Relaxed structures from a DFT study of interstitial Ag in Ta2O5 (C2/c)

They can include metastable forms and reference structures, such as a clean host or a free molecule. Learned potentials proposed many of the starting structures, and made any amorphous part.

A periodic cell (AgO120Ta48, charge +3, atomic moments summing to 1.9 μB), relaxed in r2SCAN:
169
Lattice="-12.8228 0 -0.0563 -3.7247 7.3006 -10.7666 -3.7247 -7.3006 -10.7666" pbc="T T T"
O -17.817 -0.4 -20.901
O -7.783 0.511 -20.202
Ta -18.784 1.013 -20.072
O -10.58 -0.368 -19.534
O -13.082 0.266 -19.03
O -15.987 -0.262 -18.757
O -12.08 -2.086 -18.17
O -18.487 0.341 -18.197
Ta -10.233 -1.225 -17.571
Ta -16.601 1.254 -17.623
O -8.464 -0.492 -17.497
Ta -13.064 1.232 -17.463
O -14.845 1.956 -17.544
Ta -6.705 -1.232 -17.384
O -17.677 -2.083 -16.876
O -11.254 0.337 -16.864
O -17.645 2.78 -16.882
O -13.778 -0.266 -16.358
O -7.391 -2.726 -16.315
O -7.342 2.168 -16.288
O -16.626 0.28 -16.053
O -10.24 -2.165 -15.993
O -10.228 2.692 -16.043
O -12.765 -2.771 -15.485
O -6.339 -0.349 -15.468
O -12.732 2.075 -15.51
Ta -17.31 -1.195 -14.957
Ta -10.95 -3.658 -14.892
Ta -10.9 1.193 -14.917
O -15.519 2.903 -14.853
Ta -17.283 3.61 -14.916
O -9.173 -4.392 -14.81
O -15.551 -1.938 -14.823
Ta -13.781 -1.199 -14.783
O -9.128 0.481 -14.816
Ta -13.742 3.619 -14.792
Ta -7.427 -3.675 -14.737
Ta -7.36 1.196 -14.716
O -5.526 -2.776 -14.155
O -11.929 -0.35 -14.166
O -11.914 4.516 -14.195
O -5.505 2.085 -14.146
O -14.462 -4.608 -13.702
O -14.43 0.289 -13.654
O -14.437 5.128 -13.69
O -8.034 -2.162 -13.624
O -8.016 2.706 -13.618
O -17.322 -5.142 -13.376
O -17.328 -0.271 -13.365
O -10.901 2.166 -13.352
O -17.307 4.591 -13.36
O -10.94 -2.703 -13.316
O -7.028 -4.519 -12.784
O -13.441 -2.082 -12.83
O -7.012 0.349 -12.779
O -13.406 2.796 -12.825
O -6.998 5.222 -12.785
Ta -11.571 -6.127 -12.255
Ta -5.27 -3.613 -12.339
Ta -11.555 3.687 -12.259
Ta -14.303 -3.664 -12.176
Ta -11.577 -1.166 -12.227
Ta -5.16 1.252 -12.2
O -16.21 1.956 -12.172
O -9.788 4.391 -12.151
Ta -5.154 6.097 -12.199
O -9.816 -5.37 -12.128
O -16.222 -3.02 -12.09
Ta -8.026 -1.189 -12.052
O -9.809 -0.489 -12.115
Ta -14.425 1.275 -12.095
Ta -14.435 6.06 -12.118
Ta -8.054 -6.1 -12.02
Ta -8.013 3.674 -12.05
O -12.629 -4.529 -11.51
O -6.178 -2.072 -11.473
O -12.596 0.369 -11.494
O -6.18 2.789 -11.462
O -12.587 5.214 -11.503
O -15.101 -0.237 -10.969
O -15.102 4.585 -10.973
O -15.085 -5.183 -10.91
O -8.686 -2.703 -10.943
O -8.696 2.178 -10.931
O -8.698 7.01 -10.926
O -11.6 -7.045 -10.66
O -11.697 -2.168 -10.662
O -11.56 2.734 -10.665
O -5.226 -4.579 -10.65
O -5.173 0.296 -10.622
O -5.171 5.151 -10.62
O -7.677 -5.226 -10.1
O -14.196 -2.771 -10.099
O -7.696 -0.333 -10.095
O -14.083 2.104 -10.129
O -7.674 4.52 -10.096
Ag -16.258 -3.673 -9.995
Ta -12.217 1.268 -9.563
Ta -5.885 -6.161 -9.507
O -10.48 -4.361 -9.454
Ta -12.248 -3.678 -9.516
Ta -5.922 -1.154 -9.502
O -10.473 0.502 -9.453
Ta -5.832 3.637 -9.512
Ta -12.221 6.029 -9.541
Ta -8.691 -3.658 -9.368
O -4.059 2.935 -9.417
Ta -15.109 3.641 -9.391
O -10.463 5.318 -9.443
O -4.074 -1.801 -9.322
Ta -15.047 -1.006 -9.314
Ta -8.711 1.245 -9.346
Ta -8.7 6.034 -9.347
O -13.283 -5.226 -8.803
O -6.845 -2.77 -8.792
O -13.254 -0.314 -8.795
O -6.865 2.102 -8.768
O -13.266 4.522 -8.804
O -9.359 -2.158 -8.273
O -2.96 -4.647 -8.152
O -2.99 0.391 -8.214
O -9.386 2.728 -8.245
O -2.948 5.162 -8.223
O -5.828 -5.127 -7.981
O -12.271 -2.699 -7.968
O -12.251 2.183 -7.97
O -5.865 -0.236 -7.922
O -5.843 4.593 -7.932
O -8.333 -4.518 -7.43
O -14.773 -2.062 -7.43
O -8.36 0.362 -7.407
O -14.771 2.806 -7.422
Ta -6.504 -3.64 -6.839
O -4.712 -2.936 -6.754
Ta -12.917 -1.195 -6.818
O -11.141 -0.498 -6.763
Ta -6.538 1.269 -6.809
Ta -12.93 3.674 -6.845
Ta -9.366 -1.2 -6.697
O -4.753 1.976 -6.702
Ta -9.391 3.682 -6.662
O -11.159 4.396 -6.749
Ta -2.984 1.306 -6.578
Ta -2.94 -3.586 -6.542
O -7.511 -2.087 -6.107
O -13.944 0.354 -6.116
O -7.55 2.8 -6.077
O -10.021 -2.719 -5.593
O -10.042 2.151 -5.573
O -3.621 -0.258 -5.53
O -12.914 -2.168 -5.267
O -6.523 0.282 -5.251
O -12.932 2.703 -5.279
O -2.6 -2.778 -4.692
O -9.017 -0.371 -4.745
O -2.627 2.102 -4.681
Ta -7.155 -1.256 -4.178
Ta -13.573 1.183 -4.181
O -5.387 -1.95 -4.068
O -11.812 0.467 -4.09
Ta -10.024 1.147 -4.032
Ta -3.622 -1.208 -3.947
O -1.785 -0.344 -3.378
O -8.227 2.077 -3.405
O -4.311 0.277 -2.849
O -7.182 -0.293 -2.585
O -9.708 0.337 -2.055
O -12.476 -0.501 -1.402
O -2.459 0.356 -0.696

A periodic cell (AgO120Ta48, charge +2, atomic moments summing to 0.9 μB), relaxed in r2SCAN:
169
Lattice="-12.8228 0 -0.0563 -3.7247 7.3006 -10.7666 -3.7247 -7.3006 -10.7666" pbc="T T T"
O -17.812 -0.384 -20.891
O -7.784 0.52 -20.19
O -10.585 -0.369 -19.537
O -13.082 0.265 -19.02
O -15.971 -0.264 -18.746
O -12.077 -2.085 -18.167
O -18.468 0.326 -18.186
Ta -10.23 -1.219 -17.575
Ta -16.6 1.252 -17.614
O -8.459 -0.489 -17.497
Ta -13.062 1.232 -17.455
O -14.841 1.955 -17.529
Ta -6.699 -1.229 -17.382
O -17.671 -2.086 -16.872
O -11.247 0.342 -16.863
O -17.631 2.779 -16.855
O -7.384 -2.723 -16.317
O -13.765 -0.263 -16.342
O -7.34 2.175 -16.26
O -10.237 -2.162 -15.999
O -16.625 0.271 -16.048
O -10.221 2.692 -16.048
O -12.757 -2.768 -15.481
O -6.333 -0.351 -15.462
O -12.726 2.083 -15.504
Ta -10.941 -3.658 -14.891
Ta -17.307 -1.21 -14.947
Ta -10.895 1.196 -14.912
Ta -17.273 3.609 -14.907
O -9.167 -4.391 -14.823
O -15.54 -1.936 -14.822
Ta -13.769 -1.203 -14.767
O -9.124 0.481 -14.814
O -15.509 2.905 -14.837
Ta -13.734 3.627 -14.779
Ta -7.41 -3.685 -14.74
Ta -7.355 1.188 -14.704
O -5.53 -2.78 -14.164
O -11.919 -0.342 -14.17
O -11.911 4.524 -14.184
O -5.498 2.085 -14.134
O -14.432 5.132 -13.672
O -14.446 -4.613 -13.638
O -8.029 -2.163 -13.628
O -14.423 0.291 -13.646
O -8.016 2.698 -13.604
O -17.315 -5.134 -13.393
O -17.321 -0.273 -13.36
O -10.923 -2.696 -13.324
O -10.895 2.174 -13.35
O -17.3 4.588 -13.348
O -7.045 -4.525 -12.812
O -13.424 -2.075 -12.814
O -7.001 0.347 -12.771
O -13.398 2.796 -12.816
O -6.996 5.213 -12.784
Ta -5.249 -3.62 -12.314
Ta -11.585 -6.098 -12.23
Ta -11.557 -1.172 -12.216
Ta -5.152 1.249 -12.196
O -16.202 1.955 -12.165
Ta -11.552 3.691 -12.248
Ta -5.155 6.094 -12.195
O -9.82 -5.364 -12.131
Ta -14.353 -3.622 -12.115
O -16.225 -2.994 -12.101
Ta -8.019 -1.201 -12.054
O -9.789 -0.477 -12.128
Ta -14.417 1.273 -12.085
O -9.784 4.393 -12.143
Ta -14.436 6.069 -12.1
Ta -8.057 -6.086 -12.024
Ta -8.01 3.673 -12.043
O -12.628 -4.53 -11.488
O -6.171 -2.072 -11.463
O -12.588 0.364 -11.485
O -6.176 2.787 -11.456
O -12.585 5.215 -11.493
O -15.094 -0.242 -10.967
O -15.099 4.589 -10.963
O -15.112 -5.124 -10.852
O -8.677 -2.703 -10.939
O -8.696 2.181 -10.921
O -8.719 7.009 -10.931
O -5.322 -4.671 -10.752
O -11.591 -7.043 -10.65
O -11.58 -2.165 -10.663
O -11.554 2.731 -10.661
O -5.171 0.301 -10.614
O -5.161 5.145 -10.614
O -7.72 -5.245 -10.09
O -14.064 -2.726 -10.118
O -7.694 -0.328 -10.09
O -14.077 2.104 -10.125
O -7.669 4.522 -10.091
Ag -3.57 -3.685 -9.812
Ta -12.215 1.259 -9.556
Ta -5.886 -6.156 -9.524
O -10.479 -4.359 -9.454
Ta -12.257 -3.653 -9.525
Ta -5.922 -1.15 -9.497
Ta -5.828 3.636 -9.508
Ta -12.219 6.037 -9.532
Ta -8.701 -3.666 -9.365
O -10.468 0.502 -9.447
O -4.055 2.93 -9.412
Ta -15.105 3.639 -9.381
O -10.463 5.319 -9.436
Ta -8.698 6.044 -9.354
Ta -15.058 -6.256 -9.296
O -4.068 -1.759 -9.299
Ta -15.007 -1.079 -9.346
Ta -8.707 1.243 -9.339
O -13.265 -5.219 -8.787
O -6.837 -2.767 -8.791
O -13.24 -0.314 -8.788
O -6.863 2.105 -8.763
O -13.264 4.525 -8.8
O -9.35 -2.156 -8.256
O -2.938 0.358 -8.215
O -9.385 2.727 -8.236
O -2.947 5.158 -8.218
O -2.919 -4.677 -8.079
O -5.827 -5.109 -8.004
O -12.248 -2.693 -7.957
O -12.241 2.187 -7.969
O -5.876 -0.235 -7.913
O -5.838 4.594 -7.93
O -8.331 -4.516 -7.423
O -14.753 -2.075 -7.423
O -8.359 0.37 -7.398
O -14.763 2.803 -7.424
Ta -6.503 -3.631 -6.838
Ta -12.904 -1.2 -6.815
O -11.133 -0.49 -6.753
Ta -6.528 1.274 -6.802
Ta -12.926 3.675 -6.843
O -4.708 -2.937 -6.748
Ta -9.357 -1.193 -6.685
O -4.742 1.964 -6.713
Ta -9.388 3.688 -6.658
O -11.155 4.4 -6.747
Ta -2.968 1.277 -6.606
Ta -2.93 -3.581 -6.521
O -7.508 -2.082 -6.099
O -13.935 0.348 -6.115
O -7.548 2.802 -6.076
O -10.018 -2.709 -5.578
O -10.044 2.17 -5.55
O -3.616 -0.267 -5.529
O -12.905 -2.166 -5.255
O -12.922 2.699 -5.284
O -6.517 0.29 -5.242
O -2.592 -2.777 -4.672
O -9.017 -0.355 -4.73
O -2.619 2.095 -4.691
Ta -7.16 -1.234 -4.157
Ta -13.576 1.182 -4.183
O -5.392 -1.944 -4.06
O -11.809 0.474 -4.08
Ta -10.03 1.172 -4.005
Ta -3.627 -1.206 -3.939
O -1.785 -0.347 -3.372
O -8.219 2.085 -3.396
O -4.319 0.273 -2.847
O -7.186 -0.278 -2.573
O -9.702 0.338 -2.039
O -12.478 -0.495 -1.393
O -2.491 0.314 -0.7

A periodic cell (AgO120Ta48, charge +5), relaxed in r2SCAN:
169
Lattice="-12.8228 0 -0.0563 -3.7247 7.3006 -10.7666 -3.7247 -7.3006 -10.7666" pbc="T T T"
O -17.833 -0.375 -20.921
O -7.779 0.497 -20.187
Ta -18.788 0.962 -20.01
O -10.572 -0.367 -19.519
O -13.073 0.271 -19.036
O -16.035 -0.251 -18.762
O -12.084 -2.09 -18.164
O -18.537 0.38 -18.175
Ta -10.23 -1.241 -17.551
Ta -16.583 1.277 -17.62
O -8.469 -0.497 -17.481
Ta -13.048 1.227 -17.463
O -14.837 1.966 -17.547
Ta -6.723 -1.259 -17.359
O -17.688 -2.081 -16.866
O -11.259 0.327 -16.853
O -17.657 2.788 -16.903
O -13.793 -0.268 -16.373
O -7.417 -2.748 -16.314
O -7.336 2.155 -16.334
O -16.622 0.291 -16.051
O -10.239 -2.173 -15.968
O -10.226 2.691 -16.026
O -12.772 -2.775 -15.483
O -6.344 -0.356 -15.464
O -12.731 2.062 -15.503
Ta -17.302 -1.173 -14.965
Ta -10.977 -3.658 -14.881
Ta -10.897 1.193 -14.907
O -15.523 2.89 -14.853
Ta -17.277 3.604 -14.91
O -9.194 -4.412 -14.794
O -15.557 -1.947 -14.801
Ta -13.797 -1.186 -14.792
O -9.123 0.482 -14.809
Ta -13.743 3.608 -14.794
Ta -7.471 -3.686 -14.73
Ta -7.36 1.208 -14.73
O -11.914 4.507 -14.19
O -5.506 -2.778 -14.126
O -11.931 -0.366 -14.144
O -5.505 2.08 -14.149
O -14.498 -4.613 -13.72
O -14.429 0.291 -13.656
O -14.444 5.122 -13.704
O -8.033 -2.171 -13.623
O -8.006 2.714 -13.632
O -17.332 -0.274 -13.361
O -17.313 4.591 -13.359
O -17.311 -5.141 -13.349
O -10.961 -2.723 -13.291
O -10.905 2.153 -13.335
O -13.46 -2.085 -12.852
O -7.027 -4.518 -12.752
O -7.019 0.344 -12.781
O -13.411 2.795 -12.819
O -7 5.228 -12.775
Ta -5.334 -3.636 -12.379
Ta -11.567 -6.165 -12.264
Ta -11.554 3.692 -12.264
Ta -14.255 -3.676 -12.217
Ta -11.588 -1.158 -12.23
Ta -5.159 1.243 -12.192
O -16.216 1.951 -12.168
Ta -5.15 6.099 -12.187
O -9.822 -5.377 -12.103
Ta -8.023 -1.186 -12.053
O -9.822 -0.515 -12.084
Ta -14.428 1.275 -12.09
O -9.787 4.386 -12.148
Ta -14.443 6.044 -12.129
Ta -8.076 -6.133 -11.977
O -16.221 -3.031 -11.983
Ta -8.011 3.664 -12.047
O -12.668 -4.557 -11.501
O -6.19 -2.089 -11.474
O -12.597 0.37 -11.487
O -6.18 2.777 -11.454
O -12.592 5.219 -11.494
O -15.098 -0.241 -10.957
O -15.106 4.587 -10.971
O -15.167 -5.14 -10.88
O -8.687 -2.713 -10.945
O -8.693 2.163 -10.937
O -8.686 6.998 -10.906
O -11.605 -7.049 -10.651
O -11.827 -2.191 -10.665
O -11.556 2.749 -10.652
O -5.141 0.258 -10.621
O -5.178 5.151 -10.609
O -5.117 -4.49 -10.546
O -7.614 -5.203 -10.105
Ag -16.176 -3.659 -10.073
O -14.309 -2.803 -10.086
O -7.681 -0.351 -10.089
O -14.088 2.102 -10.119
O -7.679 4.512 -10.088
Ta -12.204 1.289 -9.57
Ta -5.88 -6.176 -9.48
Ta -12.232 -3.706 -9.499
Ta -5.935 -1.162 -9.51
Ta -5.832 3.633 -9.503
Ta -12.221 6.022 -9.539
O -10.477 -4.367 -9.445
Ta -8.678 -3.641 -9.361
O -10.475 0.493 -9.447
O -4.06 2.935 -9.407
Ta -15.111 3.641 -9.387
O -10.468 5.316 -9.421
O -4.054 -1.928 -9.333
Ta -15.054 -0.932 -9.266
Ta -8.717 1.249 -9.34
Ta -8.701 6.006 -9.313
O -13.313 -5.229 -8.798
O -6.85 -2.777 -8.784
O -13.266 -0.314 -8.789
O -6.864 2.088 -8.764
O -13.271 4.525 -8.798
O -3.027 -4.553 -8.27
O -9.367 -2.159 -8.283
O -3.062 0.402 -8.207
O -9.389 2.723 -8.244
O -2.94 5.178 -8.22
O -5.826 -5.144 -7.952
O -12.289 -2.706 -7.97
O -12.259 2.178 -7.957
O -5.84 -0.255 -7.931
O -5.849 4.585 -7.918
O -8.328 -4.521 -7.428
O -14.785 -2.047 -7.429
O -8.349 0.345 -7.41
O -14.781 2.8 -7.413
Ta -6.501 -3.655 -6.831
Ta -12.917 -1.195 -6.808
O -11.14 -0.506 -6.754
Ta -6.549 1.259 -6.808
Ta -12.937 3.666 -6.837
O -4.714 -2.928 -6.741
Ta -9.368 -1.215 -6.693
O -4.763 1.977 -6.681
Ta -9.405 3.668 -6.65
O -11.165 4.39 -6.738
Ta -2.947 -3.553 -6.515
Ta -3.001 1.323 -6.538
O -7.512 -2.097 -6.101
O -13.947 0.352 -6.101
O -7.554 2.786 -6.069
O -10.018 -2.736 -5.599
O -10.047 2.137 -5.571
O -3.623 -0.257 -5.519
O -12.922 -2.175 -5.263
O -6.526 0.267 -5.251
O -12.948 2.705 -5.261
O -2.616 -2.774 -4.707
O -9.019 -0.384 -4.747
O -2.644 2.105 -4.661
Ta -7.145 -1.275 -4.189
Ta -13.562 1.178 -4.171
O -5.381 -1.955 -4.057
O -11.817 0.452 -4.082
Ta -10.021 1.12 -4.035
Ta -3.627 -1.189 -3.922
O -1.79 -0.337 -3.364
O -8.249 2.071 -3.392
O -4.314 0.293 -2.837
O -7.178 -0.308 -2.584
O -9.716 0.334 -2.056
O -12.477 -0.497 -1.4
O -2.43 0.389 -0.676

A periodic cell (AgO120Ta48, charge +4, atomic moments summing to 0.9 μB), relaxed in r2SCAN:
169
Lattice="-12.8228 0 -0.0563 -3.7247 7.3006 -10.7666 -3.7247 -7.3006 -10.7666" pbc="T T T"
O -17.829 -0.373 -20.908
O -7.778 0.504 -20.181
Ta -18.785 0.981 -20.008
O -10.58 -0.374 -19.525
O -13.077 0.263 -19.026
O -16.018 -0.254 -18.754
O -12.079 -2.093 -18.161
O -18.52 0.369 -18.17
Ta -10.228 -1.236 -17.56
Ta -16.584 1.266 -17.607
O -8.464 -0.498 -17.483
Ta -13.048 1.224 -17.458
O -14.834 1.959 -17.532
Ta -6.715 -1.256 -17.359
O -17.68 -2.087 -16.865
O -11.252 0.33 -16.854
O -17.646 2.783 -16.883
O -13.781 -0.27 -16.357
O -7.405 -2.747 -16.311
O -7.325 2.153 -16.312
O -10.237 -2.174 -15.979
O -16.625 0.274 -16.046
O -10.22 2.686 -16.033
O -12.764 -2.777 -15.478
O -6.339 -0.362 -15.458
O -12.725 2.066 -15.499
Ta -10.959 -3.66 -14.881
Ta -17.304 -1.202 -14.947
Ta -10.893 1.19 -14.905
Ta -17.272 3.598 -14.903
O -9.179 -4.406 -14.798
O -15.547 -1.949 -14.794
Ta -13.782 -1.196 -14.779
O -9.118 0.48 -14.809
O -15.513 2.891 -14.843
Ta -13.735 3.611 -14.786
Ta -7.441 -3.69 -14.725
Ta -7.351 1.196 -14.718
O -11.922 -0.36 -14.151
O -11.909 4.51 -14.185
O -5.516 -2.786 -14.134
O -5.496 2.074 -14.14
O -14.48 -4.613 -13.683
O -14.437 5.122 -13.69
O -8.029 -2.172 -13.62
O -14.422 0.287 -13.647
O -8.002 2.704 -13.621
O -17.301 -5.134 -13.365
O -17.322 -0.282 -13.354
O -17.306 4.585 -13.351
O -10.941 -2.711 -13.302
O -10.898 2.159 -13.338
O -7.031 -4.529 -12.765
O -13.439 -2.083 -12.832
O -7.005 0.34 -12.775
O -13.401 2.793 -12.814
O -6.994 5.216 -12.777
Ta -11.571 -6.149 -12.252
Ta -5.311 -3.652 -12.334
Ta -11.548 3.692 -12.257
Ta -14.269 -3.659 -12.177
Ta -11.563 -1.162 -12.219
Ta -5.15 1.236 -12.186
O -16.205 1.946 -12.163
Ta -5.15 6.092 -12.186
O -9.823 -5.373 -12.113
O -9.798 -0.498 -12.097
Ta -14.417 1.272 -12.085
O -9.779 4.383 -12.142
Ta -14.441 6.05 -12.117
Ta -8.074 -6.127 -11.983
O -16.219 -3.028 -11.965
Ta -8.011 -1.198 -12.049
Ta -8.004 3.661 -12.043
O -12.653 -4.55 -11.494
O -6.175 -2.087 -11.467
O -12.59 0.362 -11.481
O -12.587 5.217 -11.489
O -6.173 2.772 -11.45
O -15.095 -0.243 -10.955
O -15.101 4.587 -10.964
O -8.678 -2.713 -10.939
O -8.687 2.162 -10.929
O -8.708 6.989 -10.916
O -15.15 -5.122 -10.845
O -11.7 -2.185 -10.66
O -11.548 2.741 -10.654
O -11.6 -7.048 -10.647
O -5.23 -4.595 -10.64
O -5.135 0.259 -10.612
O -5.166 5.143 -10.607
O -7.675 -5.238 -10.091
O -14.145 -2.747 -10.1
O -7.673 -0.35 -10.082
O -14.079 2.1 -10.118
O -7.671 4.51 -10.086
Ag -16.202 -3.661 -10.018
Ta -12.199 1.281 -9.563
Ta -5.88 -6.168 -9.497
Ta -12.239 -3.682 -9.495
Ta -5.921 -1.166 -9.499
Ta -5.824 3.63 -9.501
Ta -12.217 6.027 -9.533
O -10.475 -4.369 -9.445
Ta -8.687 -3.659 -9.362
O -10.465 0.492 -9.443
O -4.052 2.928 -9.403
Ta -15.104 3.638 -9.382
O -10.465 5.316 -9.417
O -4.047 -1.906 -9.308
Ta -15.022 -0.982 -9.288
Ta -8.705 1.241 -9.337
Ta -8.694 6.014 -9.324
O -13.299 -5.219 -8.784
O -6.837 -2.781 -8.785
O -13.25 -0.314 -8.782
O -6.856 2.087 -8.76
O -13.266 4.524 -8.795
O -9.355 -2.162 -8.27
O -3.006 -4.571 -8.221
O -3.021 0.37 -8.206
O -9.38 2.718 -8.236
O -2.936 5.169 -8.215
O -5.824 -5.136 -7.97
O -12.257 -2.702 -7.951
O -12.246 2.18 -7.959
O -5.841 -0.255 -7.921
O -5.841 4.584 -7.919
O -8.327 -4.522 -7.422
O -14.762 -2.065 -7.421
O -8.344 0.347 -7.402
O -14.771 2.793 -7.416
Ta -6.499 -3.651 -6.832
Ta -12.907 -1.2 -6.8
Ta -6.539 1.26 -6.803
Ta -12.929 3.667 -6.837
O -4.709 -2.933 -6.732
Ta -9.361 -1.212 -6.689
O -11.132 -0.501 -6.748
O -4.751 1.966 -6.69
O -11.159 4.391 -6.736
Ta -2.986 1.302 -6.559
Ta -9.395 3.671 -6.649
Ta -2.939 -3.563 -6.509
O -7.506 -2.095 -6.096
O -13.94 0.347 -6.103
O -7.548 2.786 -6.067
O -10.013 -2.729 -5.588
O -10.045 2.146 -5.56
O -3.616 -0.267 -5.522
O -12.911 -2.175 -5.251
O -12.935 2.699 -5.267
O -6.517 0.272 -5.244
O -2.604 -2.778 -4.692
O -9.014 -0.376 -4.737
O -2.632 2.095 -4.669
Ta -7.145 -1.266 -4.177
Ta -13.563 1.178 -4.171
O -5.381 -1.956 -4.054
O -11.812 0.457 -4.079
Ta -10.021 1.134 -4.022
Ta -3.624 -1.195 -3.923
O -1.785 -0.342 -3.363
O -8.238 2.075 -3.389
O -4.316 0.282 -2.838
O -7.18 -0.302 -2.577
O -9.712 0.335 -2.046
O -12.476 -0.497 -1.395
O -2.461 0.347 -0.682

A periodic cell (AgO50Ta20, charge +1), relaxed in r2SCAN:
71
Lattice="6.4114 -7.3006 0.0282 -7.7548 -2.4335 5.341 -5.068 -7.3006 -5.3974" pbc="T T T"
Ta -0.854 -13.46 -4.143
O -5.453 -6.779 -4.061
Ag 0.939 -10.977 -4.049
Ta -3.653 -10.934 -3.986
Ta -3.659 -6.122 -3.953
O -1.85 -14.953 -3.395
O -1.821 -10.049 -3.403
O -4.336 -9.432 -2.886
O -0.83 -12.405 -2.613
O 2.188 -12.002 -2.649
O -7.222 -9.984 -2.552
O -0.828 -7.525 -2.533
O -3.323 -11.794 -2.024
O 3.09 -9.367 -2.003
O -3.29 -6.957 -2.022
Ta -7.903 -8.467 -1.471
O -6.136 -12.659 -1.36
Ta -1.494 -10.916 -1.437
O 0.305 -10.225 -1.375
O -6.124 -7.759 -1.395
Ta -1.475 -6.002 -1.431
Ta -4.336 -13.329 -1.293
Ta -4.347 -8.462 -1.319
O 0.296 -5.31 -1.347
Ta 2.097 -10.863 -1.156
Ta 2.064 -6.029 -1.244
O -2.518 -14.207 -0.727
O -8.907 -11.788 -0.738
O -2.483 -9.361 -0.727
O 3.875 -6.998 -0.676
O -2.475 -4.478 -0.654
O -4.963 -9.973 -0.211
O 1.377 -7.557 -0.151
O -5.023 -5.102 -0.152
O 1.41 -2.695 -0.167
O -5.004 -14.827 -0.126
O -8.026 -14.472 -0.095
O -1.49 -11.876 0.125
O -7.97 -9.365 0.118
O -1.46 -6.988 0.127
O -1.466 -2.141 0.161
O -10.433 -10.071 0.632
O -3.994 -7.627 0.637
O -4.007 -12.477 0.66
O 2.395 -5.215 0.701
O -3.989 -2.755 0.68
Ta -8.63 -10.871 1.222
Ta -2.135 -8.486 1.199
Ta -8.589 -6.087 1.208
O -6.772 -11.326 1.305
O -0.386 -9.256 1.315
O -6.82 -6.809 1.273
Ta -2.112 -3.642 1.272
Ta -4.906 -10.844 1.404
Ta 1.356 -8.506 1.428
Ta -5.054 -6.119 1.374
O -0.361 -4.366 1.366
O -9.572 -7.635 1.947
O -3.14 -10.041 1.988
O -3.184 -5.186 1.969
O -5.634 -9.372 2.506
O 0.71 -7.019 2.546
O -5.703 -4.591 2.486
O -2.141 -7.521 2.757
O -8.572 -5.12 2.781
O -4.694 -6.919 3.311
O -4.679 -2.07 3.337
Ta -2.864 -6.014 3.83
Ta -2.806 -10.934 3.943
O -1.045 -10.205 4.028
Ta -5.683 -3.628 4.039

A periodic cell (AgO50Ta20, charge +5), relaxed in HSE06:
71
Lattice="6.4114 -7.3006 0.0282 -7.7548 -2.4335 5.341 -5.068 -7.3006 -5.3974" pbc="T T T"
Ta -0.786 -13.449 -4.077
O -5.38 -6.781 -4.061
Ta -3.591 -10.867 -3.999
Ta -3.575 -6.339 -3.825
O -1.777 -14.945 -3.368
O -1.755 -10.071 -3.366
O 2.051 -11.835 -2.939
O -4.246 -9.409 -2.889
O -0.776 -12.428 -2.555
O -7.174 -10.035 -2.611
O -0.803 -7.537 -2.603
O -3.271 -11.817 -2.098
O 3.118 -9.348 -2.006
O -3.308 -6.93 -2.008
Ta -7.799 -8.588 -1.501
Ta -1.386 -6.025 -1.453
Ta -4.067 -13.392 -1.448
Ta -1.414 -10.924 -1.439
O -6.064 -7.838 -1.368
O 0.361 -10.263 -1.304
O 0.36 -5.329 -1.302
O -6.046 -12.784 -1.194
Ta 2.152 -10.867 -1.187
Ta -4.309 -8.577 -1.239
Ta 2.104 -6.061 -1.122
O -8.844 -11.826 -0.754
O -2.518 -14.304 -0.733
O -2.441 -9.38 -0.7
O 4.01 -6.908 -0.661
O -2.443 -4.505 -0.722
O -4.944 -5.165 -0.262
O -4.96 -10.049 -0.178
O 1.481 -2.71 -0.205
O -5.018 -14.864 -0.104
O 1.494 -7.581 -0.138
O -1.683 -11.937 0.096
O -7.842 -9.496 0.097
O -1.421 -6.998 0.113
O -1.416 -2.147 0.132
O -7.743 -14.2 0.182
O -10.357 -10.114 0.593
O -3.946 -7.65 0.646
O -3.942 -2.796 0.611
Ag -5.994 -13.408 0.659
O -4.176 -12.565 0.68
O 2.56 -5.16 0.662
Ta -8.536 -10.952 1.198
Ta -2.046 -8.466 1.186
Ta -2.01 -3.662 1.19
O -0.316 -9.257 1.297
O -6.774 -6.8 1.262
Ta -8.53 -6.13 1.251
Ta -5.008 -6.115 1.288
O -6.704 -11.707 1.384
Ta 1.44 -8.596 1.427
O -0.278 -4.363 1.373
Ta -4.894 -10.684 1.553
O -3.117 -10.042 1.994
O -9.588 -7.656 1.966
O -3.08 -5.213 1.967
O 0.748 -7.03 2.449
O -5.597 -4.623 2.429
O -5.712 -9.33 2.514
O -2.076 -7.562 2.796
O -8.563 -5.12 2.762
O -4.606 -6.948 3.338
O -4.62 -2.095 3.296
Ta -2.938 -6.083 3.721
Ta -2.72 -10.9 3.947
O -0.96 -10.248 4.001
Ta -5.61 -3.678 3.987
